Relaxed structures: KNaPdS2

In KNaPdS2, a fraction x of the Pd atoms was replaced by Cu. Every composition used one cell of 10 atoms with 2 of these sites, and the atoms and the lattice relaxed.

KNaPdS2 (Cmc21), relaxed in PBEsol:
{"group": "Cmc2_1", "cell": {"a": 3.595, "b": 10.993, "c": 11.079}, "sites": [["K", "4a", 0, 0.1691, 0.0004], ["Na", "4a", 0, 0.4292, 0.7916], ["Pd", "4a", 0, 0.1338, 0.6663], ["S", "4a", 0, 0.281, 0.2745], ["S", "4a", 0, 0.4498, 0.0578]]}

K2Na2CuPdS4 (Cm), relaxed in PBEsol:
{"group": "Cm", "cell": {"a": 11.083, "b": 3.531, "c": 11.117, "beta": 91.04}, "sites": [["Cu", "2a", 0.1331, 0, 0.335], ["K", "2a", 0.1747, 0, 0.999], ["K", "2a", 0.3292, 0.5, 0.5017], ["Na", "2a", 0.068, 0.5, 0.7061], ["Na", "2a", 0.426, 0, 0.2048], ["Pd", "2a", 0.367, 0.5, 0.8334], ["S", "2a", 0.0497, 0.5, 0.4398], ["S", "2a", 0.2208, 0.5, 0.2312], ["S", "2a", 0.2775, 0, 0.7254], ["S", "2a", 0.454, 0, 0.9423]]}

KNaCuS2 (Cmc21), relaxed in PBEsol:
{"group": "Cmc2_1", "cell": {"a": 3.465, "b": 11.21, "c": 11.089}, "sites": [["Cu", "4a", 0, 0.1325, 0.6653], ["K", "4a", 0, 0.1757, 0.9985], ["Na", "4a", 0, 0.4281, 0.7979], ["S", "4a", 0, 0.276, 0.2682], ["S", "4a", 0, 0.4542, 0.0607]]}
